Relaxed point defects in K3VSe4 (P212121)

Each is one defect in a periodic cell, named by the atoms that it adds and removes. Nearby atoms may have rearranged, and its site needn't be the most stable one. Unless it was free, the lattice is the bulk crystal's, which may come from another functional.

One interstitial Ag atom (AgK24Se32V8, net moment 1 μB), relaxed in r2SCAN+rVV10 with the lattice free:
65
Lattice="7.2465 -11.6097 0.0775 -0.0439 -23.2432 0.1583 -14.5124 11.6713 -11.8351" pbc="T T T"
K -7.963 -2.582 -11.725
K -11.691 -14.597 -11.635
Se -7.854 -20.385 -10.808
Se -7.613 -8.819 -10.79
K -10.17 0.769 -10.595
K -10.227 -10.693 -10.522
Se -5.969 -12.106 -10.352
Se -5.94 -23.619 -10.273
K -10.358 4.862 -10.255
K -10.041 -6.684 -10.179
Se -6.326 -16.386 -9.903
Se -6.39 -4.944 -9.919
V -6.66 -10.19 -9.292
V -6.749 -21.694 -9.211
Se -9.742 -3.337 -9.135
Ag -6.845 -18.746 -8.991
Se -9.741 -14.975 -9.043
Se -4.873 -20.434 -8.371
Se -4.825 -9.127 -8.422
V -7.885 -4.377 -8.277
V -7.893 -16.005 -8.22
Se -8.159 -10.78 -7.67
Se -8.156 0.833 -7.693
K -4.526 -0.92 -7.491
K -4.382 -12.553 -7.4
Se -8.539 5.294 -7.295
Se -8.534 -6.295 -7.208
K -4.424 -5.063 -7.011
K -4.379 -16.711 -6.943
Se -6.922 -3.022 -6.778
Se -6.945 -14.654 -6.725
K -2.94 -20.477 -5.829
K -2.906 -8.933 -5.847
K -6.534 -8.521 -5.787
K -6.508 3.027 -5.8
Se -3.25 -2.764 -4.993
Se -3.306 -14.384 -4.88
K -0.803 -12.319 -4.659
K -0.837 -23.912 -4.56
Se -4.92 0.491 -4.556
Se -4.994 -11.128 -4.493
K -0.772 -4.839 -4.272
K -0.871 -16.46 -4.196
Se -4.52 -18.215 -3.961
Se -4.453 -6.597 -4.041
V -4.258 -1.426 -3.498
V -4.313 -13.026 -3.404
Se -1.212 -19.906 -3.175
Se -1.176 -8.32 -3.195
Se 1.134 -14.099 -2.576
Se 1.091 -25.705 -2.481
V -2.999 -7.195 -2.381
V -3.063 -18.857 -2.32
Se 4.46 -12.435 -1.779
Se 4.398 -24.016 -1.684
K 0.751 -10.716 -1.518
K 0.786 -22.265 -1.423
Se 4.979 -16.901 -1.254
Se 4.843 -28.576 -1.118
K 0.672 -18.18 -1.08
K 0.758 -6.557 -1.146
Se 3.222 -8.633 -0.98
Se 3.215 -20.119 -0.811
K 2.939 -14.691 0.024
K 6.436 -25.918 0.079
